Crystal record: HfVAl6 (P4/mmm)

HfVAl6 was modelled from NbVAl6 (P4/mmm; itself a constructed crystal) by replacing Nb by Hf.

How was it computed?
We optimised the atoms and lattice with plane-wave r2SCAN in our DFT code, keeping the symmetry. For comparison we relaxed it with the hybrid HSE06 (our DFT code).

Computing times, on virtual CPUs of a shared AMD EPYC server
Method | k-points | One run
r2SCAN (our DFT code) | 10×10×5 | 37 s on 1 CPU
r2SCAN+SOC (our DFT code) | 10×10×5 | 61 s on 1 CPU
r2SCAN-L (VASP) | 10×10×5 | not given
HSE06 (our DFT code) | 8×8×4 | 28 s on 4 CPUs
PBEsol+DMFT (w2dynamics) | 10×10×4 | not given
One run is the wall time to compute the 8-atom cell from scratch, at fixed geometry with those k-points, plus any analysis of its bands, orbitals and charges, which differs between methods. DMFT's k-points and times are for primitive cells, which can have fewer atoms, and one run covers its bands and all the iterations of its loop.

The resistivity is only the part that phonons cause in a perfect, ordered crystal, by the Boltzmann equation with harmonic phonons and no thermal expansion. In tests, half of 74 compounds measured 1.1 to 2 times r2SCAN's value, or 1.2 to 2.1 times PBEsol's, in part from their defects. A quarter measured more, carbides often several times as much, and a few about a third less than was computed. Spin-orbit coupling is left out, and can matter with Hf: in tests with Ta, W, Re, Ir and Pt, leaving it out put the resistivity 4 to 36% low. The mean over directions is the inverse of the mean conductivity, and is near a polycrystal's value. HSE06 tends to make a metal's bands too wide and its moments too large, so a GGA is often nearer to measurement.

Where are the atoms?
data_HfVAl6
_symmetry_space_group_name_H-M 'P4/mmm'
_symmetry_Int_Tables_number 123
_cell_length_a 3.835
_cell_length_b 3.835
_cell_length_c 8.557
_cell_angle_alpha 90
_cell_angle_beta 90
_cell_angle_gamma 90
loop_
_atom_site_label
_atom_site_fract_x
_atom_site_fract_y
_atom_site_fract_z
Al1 0 0 0.5
Al2 0.5 0.5 0
Al3 0 0.5 0.261
V1 0.5 0.5 0.5
Hf1 0 0 0

What is known of its stability?
At 0 K, r2SCAN finds no imaginary vibration in a supercell of 256 atoms.

What does the calculation predict?
Property | Method and value
Formation energy (eV/atom) | r2SCAN gives −0.368, HSE06 gives −0.376
Volume per atom (Å³) | r2SCAN gives 15.73, HSE06 gives 15.78
Resistivity from phonons at 300 K (mean over directions), in μΩ cm | r2SCAN gives 19.2
Bulk modulus (GPa) | HSE06 gives 121

It has no band gap in r2SCAN, and the states at the Fermi level are mainly V d and Hf d. It has none in HSE06 either. Dynamical mean-field theory (PBEsol+DMFT in w2dynamics; U = 4.9 eV and J = 0.64 eV on V d) describes the paramagnet at 600 K. Such results depend on U and J. The paramagnet is a Fermi liquid. It has a mass enhancement of 1.2 and no large unscreened d moment.